Relaxed structures: Fm-3m Al(111) on P63/mmc Ti3AlC2(0001)

9 cells of Al(111) on 7 of Ti3AlC2(0001), with [01-1] along [5-4-10]; the film is strained by −3.8% and −3.8% in the plane and +3.0% along its normal. The learned potential PET-MAD placed the film on the substrate, for up to three pairs of terminations. DFT then relaxed up to 6 Å on each side of the interface, with the rest of the substrate held and the rest of the film rigid, and the same atoms of each slab alone.

The strained slab of Fm-3m Al(111) alone (Al54), relaxed in r2SCAN+rVV10:
54
Lattice="-1.5335 7.9681 0 -6.1339 -5.3121 0 0 0 25.6" pbc="T T F"
Al -5.997 -3.736 6.814
Al -3.952 -1.965 6.814
Al -6.508 -1.08 6.814
Al -1.907 -0.194 6.814
Al -4.463 0.691 6.814
Al -7.019 1.576 6.814
Al -2.418 2.462 6.814
Al -4.974 3.347 6.814
Al -2.93 5.118 6.814
Al -4.439 -3.375 9.267
Al -2.395 -1.604 9.267
Al -4.951 -0.719 9.267
Al -0.35 0.166 9.267
Al -2.906 1.052 9.267
Al -5.462 1.937 9.267
Al -0.861 2.822 9.267
Al -3.417 3.708 9.267
Al -1.373 5.478 9.267
Al -5.439 -2.133 11.625
Al -3.394 -0.362 11.625
Al -5.95 0.523 11.625
Al -1.35 1.409 11.625
Al -3.905 2.294 11.625
Al -6.461 3.18 11.625
Al -1.861 4.065 11.625
Al -4.417 4.95 11.625
Al -2.372 6.721 11.625
Al -5.95 -3.608 13.991
Al -3.905 -1.837 13.991
Al -6.461 -0.952 13.991
Al -1.861 -0.067 13.991
Al -4.417 0.819 13.991
Al -6.972 1.704 13.991
Al -2.372 2.589 13.991
Al -4.928 3.475 13.991
Al -2.883 5.245 13.991
Al -4.412 -3.315 16.353
Al -2.367 -1.544 16.353
Al -4.923 -0.659 16.353
Al -0.322 0.227 16.353
Al -2.878 1.112 16.353
Al -5.434 1.997 16.353
Al -0.833 2.883 16.353
Al -3.389 3.768 16.353
Al -1.344 5.539 16.353
Al -5.437 -2.132 18.716
Al -3.393 -0.361 18.716
Al -5.948 0.524 18.716
Al -1.348 1.409 18.716
Al -3.904 2.295 18.716
Al -6.459 3.18 18.716
Al -1.859 4.065 18.716
Al -4.415 4.951 18.716
Al -2.37 6.721 18.716
